Relaxed structures from a DFT study of MoCl5 adsorbed on Si(100)-(2×1), with one OH and one H on each dimer, and every OH on the same side of the row

They can include metastable forms and reference structures, such as a clean host or a free molecule. Learned potentials proposed many of the starting structures, and made any amorphous part.

A slab (Cl5H24MoO4Si56, net moment 1 μB), relaxed in r2SCAN+rVV10 with the first 32 atoms held:
90
Lattice="10.8715 0 0 0 10.8715 0 0 0 32" pbc="T T F"
H 0.806 0.806 5.006
H 6.239 0.804 5
H 1.912 1.912 5.006
H 7.35 1.914 5
H 3.524 3.524 5.006
H 8.957 3.522 5
H 4.63 4.63 5.006
H 10.068 4.632 5
H 0.804 6.239 5
H 6.242 6.242 5.006
H 7.348 7.348 5.006
H 1.914 7.35 5
H 3.522 8.957 5
H 8.959 8.959 5.006
H 4.632 10.068 5
H 10.066 10.066 5.006
Si 0 0 5.928
Si 5.436 0 5.928
Si 2.718 2.718 5.928
Si 8.154 2.718 5.928
Si 0 5.436 5.928
Si 5.436 5.436 5.928
Si 2.718 8.154 5.928
Si 8.154 8.154 5.928
Si 4.077 1.359 7.287
Si 9.513 1.359 7.287
Si 1.359 4.077 7.287
Si 6.795 4.077 7.287
Si 4.077 6.795 7.287
Si 9.513 6.795 7.287
Si 1.359 9.513 7.287
Si 6.795 9.513 7.287
Si 8.134 0.021 8.637
Si 5.445 2.708 8.644
Si 10.861 2.741 8.643
Si 8.164 5.426 8.649
Si 0.031 8.12 8.64
Si 5.414 8.16 8.642
Si 2.742 10.853 8.645
Si 2.691 5.463 8.651
Si 1.383 1.379 9.935
Si 4.065 4.088 9.942
Si 9.521 9.501 9.898
Si 6.777 6.793 9.957
Si 6.788 1.365 10.055
Si 9.535 4.106 10.056
Si 1.357 6.788 10.102
Si 4.059 9.476 10.062
Si 8.17 8.156 11.237
Si 0.036 10.842 11.196
Si 2.723 2.751 11.299
Si 5.406 5.425 11.301
Si 8.181 2.736 11.406
Si 5.436 10.829 11.408
Si 10.864 5.447 11.513
Si 2.71 8.139 11.515
Si 9.598 1.286 12.598
Si 4.01 1.338 12.669
Si 6.808 4.166 12.705
Si 6.877 9.468 12.686
Si 1.275 9.581 12.747
Si 1.386 4.01 12.81
Si 4.158 6.755 12.817
Si 9.435 6.895 12.757
Si 0.436 2.152 13.946
Si 5.333 2.81 13.9
Si 10.3 8.738 13.943
Si 8.629 10.468 13.896
Si 2.21 0.5 13.95
Si 7.647 5.974 13.982
Si 5.974 7.738 13.987
Si 2.973 5.156 14.14
O 4.14 3.888 14.587
H 5.92 2.209 15.126
H 2.598 0.157 15.347
O 8.214 0.161 15.391
O 10.587 2.324 15.43
H 8.014 5.572 15.371
O 5.679 8.443 15.438
H 10.584 8.471 15.374
H 3.704 3.508 15.452
Cl 0.244 5.703 15.577
H 8.818 0.829 15.742
H 0.284 2.717 16.11
H 5.256 7.895 16.115
Cl 2.379 8.16 16.246
Mo 2.291 5.928 16.631
Cl 2.446 3.357 16.729
Cl 4.613 5.871 16.847
Cl 1.659 5.595 18.771

A slab (Cl5H24MoO4Si56, net moment 1 μB), relaxed in r2SCAN+rVV10 with the first 32 atoms held:
90
Lattice="10.8715 0 0 0 10.8715 0 0 0 32" pbc="T T F"
H 0.806 0.806 5.006
H 6.239 0.804 5
H 1.912 1.912 5.006
H 7.35 1.914 5
H 3.524 3.524 5.006
H 8.957 3.522 5
H 4.63 4.63 5.006
H 10.068 4.632 5
H 0.804 6.239 5
H 6.242 6.242 5.006
H 7.348 7.348 5.006
H 1.914 7.35 5
H 3.522 8.957 5
H 8.959 8.959 5.006
H 4.632 10.068 5
H 10.066 10.066 5.006
Si 0 0 5.928
Si 5.436 0 5.928
Si 2.718 2.718 5.928
Si 8.154 2.718 5.928
Si 0 5.436 5.928
Si 5.436 5.436 5.928
Si 2.718 8.154 5.928
Si 8.154 8.154 5.928
Si 4.077 1.359 7.287
Si 9.513 1.359 7.287
Si 1.359 4.077 7.287
Si 6.795 4.077 7.287
Si 4.077 6.795 7.287
Si 9.513 6.795 7.287
Si 1.359 9.513 7.287
Si 6.795 9.513 7.287
Si 8.134 0.019 8.647
Si 5.45 2.699 8.649
Si 10.853 2.743 8.644
Si 8.174 5.424 8.648
Si 0.024 8.125 8.65
Si 5.41 8.175 8.647
Si 2.745 10.845 8.642
Si 2.696 5.458 8.653
Si 1.364 1.357 9.91
Si 4.069 4.077 9.939
Si 6.792 6.806 9.932
Si 9.51 9.502 9.923
Si 6.79 1.355 10.072
Si 9.535 4.103 10.071
Si 1.364 6.792 10.095
Si 4.065 9.496 10.084
Si 0.035 10.84 11.22
Si 2.703 2.71 11.258
Si 5.438 5.438 11.256
Si 8.151 8.157 11.265
Si 8.175 2.729 11.438
Si 0.013 5.446 11.523
Si 2.714 8.142 11.523
Si 5.434 10.848 11.475
Si 9.603 1.288 12.632
Si 3.998 1.39 12.707
Si 6.775 4.153 12.7
Si 1.413 3.979 12.784
Si 4.163 6.727 12.771
Si 9.453 6.894 12.76
Si 6.851 9.444 12.752
Si 1.281 9.576 12.769
Si 5.02 3.145 13.879
Si 3.315 4.824 13.911
Si 8.635 10.449 13.932
Si 2.221 0.499 13.973
Si 0.46 2.153 13.988
Si 7.68 5.927 13.964
Si 5.973 7.622 14.027
Si 10.313 8.727 13.975
H 5.342 2.828 15.306
Cl 0.294 5.626 15.314
O 8.2 0.131 15.422
H 2.614 0.154 15.368
H 8.028 5.523 15.355
H 10.591 8.454 15.407
O 10.655 2.365 15.474
O 3.107 5.002 15.603
O 5.667 7.956 15.598
H 8.803 0.773 15.819
Cl 2.544 8.004 15.837
H 4.743 8.063 15.88
H 3.875 4.713 16.117
H 0.245 2.874 16.165
Mo 1.794 6.074 17.043
Cl 1.291 3.933 17.891
Cl 3.781 6.046 18.213
Cl 0.467 7.223 18.403

A slab (Cl5H24MoO4Si56, net moment 1 μB), relaxed in r2SCAN+rVV10 with the first 32 atoms held:
90
Lattice="10.8715 0 0 0 10.8715 0 0 0 32" pbc="T T F"
H 0.806 0.806 5.006
H 6.239 0.804 5
H 1.912 1.912 5.006
H 7.35 1.914 5
H 3.524 3.524 5.006
H 8.957 3.522 5
H 4.63 4.63 5.006
H 10.068 4.632 5
H 0.804 6.239 5
H 6.242 6.242 5.006
H 7.348 7.348 5.006
H 1.914 7.35 5
H 3.522 8.957 5
H 8.959 8.959 5.006
H 4.632 10.068 5
H 10.066 10.066 5.006
Si 0 0 5.928
Si 5.436 0 5.928
Si 2.718 2.718 5.928
Si 8.154 2.718 5.928
Si 0 5.436 5.928
Si 5.436 5.436 5.928
Si 2.718 8.154 5.928
Si 8.154 8.154 5.928
Si 4.077 1.359 7.287
Si 9.513 1.359 7.287
Si 1.359 4.077 7.287
Si 6.795 4.077 7.287
Si 4.077 6.795 7.287
Si 9.513 6.795 7.287
Si 1.359 9.513 7.287
Si 6.795 9.513 7.287
Si 8.136 0.022 8.648
Si 5.463 2.697 8.644
Si 10.848 2.736 8.646
Si 8.169 5.417 8.646
Si 2.696 5.466 8.645
Si 0.022 8.138 8.649
Si 5.407 8.177 8.647
Si 2.74 10.843 8.645
Si 1.353 1.345 9.921
Si 4.085 4.089 9.914
Si 6.779 6.795 9.928
Si 9.516 9.52 9.938
Si 6.8 1.357 10.082
Si 9.509 4.075 10.075
Si 1.368 6.809 10.085
Si 4.07 9.504 10.091
Si 2.733 2.709 11.205
Si 8.144 8.153 11.238
Si 5.43 5.437 11.268
Si 0.018 10.858 11.277
Si 8.161 2.713 11.495
Si 0.004 5.438 11.464
Si 2.722 8.151 11.529
Si 5.442 10.861 11.483
Si 9.592 1.287 12.746
Si 4.011 1.431 12.697
Si 1.444 4 12.667
Si 6.729 4.142 12.738
Si 9.44 6.862 12.701
Si 6.858 9.43 12.739
Si 4.147 6.715 12.783
Si 1.298 9.581 12.798
Si 2.241 0.537 13.961
Si 0.525 2.24 13.962
Si 4.942 3.193 13.95
Si 3.217 4.875 13.987
Si 7.687 5.919 13.956
Si 5.98 7.614 14.027
Si 10.343 8.636 13.956
Si 8.648 10.352 13.989
H 2.71 0.262 15.342
H 5.307 2.793 15.339
H 8.091 5.539 15.339
H 10.604 8.164 15.338
O 0.043 2.718 15.467
O 2.712 5.099 15.537
O 8.12 10.76 15.492
O 5.693 7.952 15.6
H 2.558 6.018 15.824
Cl 2.583 8.227 15.848
H 0.641 3.302 15.948
H 4.788 8.195 15.86
H 8.772 0.03 16.186
Cl 0.452 10.466 17.052
Cl 0.63 6.69 17.928
Mo 1.542 8.743 18.047
Cl 3.612 9.047 18.823
Cl 0.55 9.187 20.058
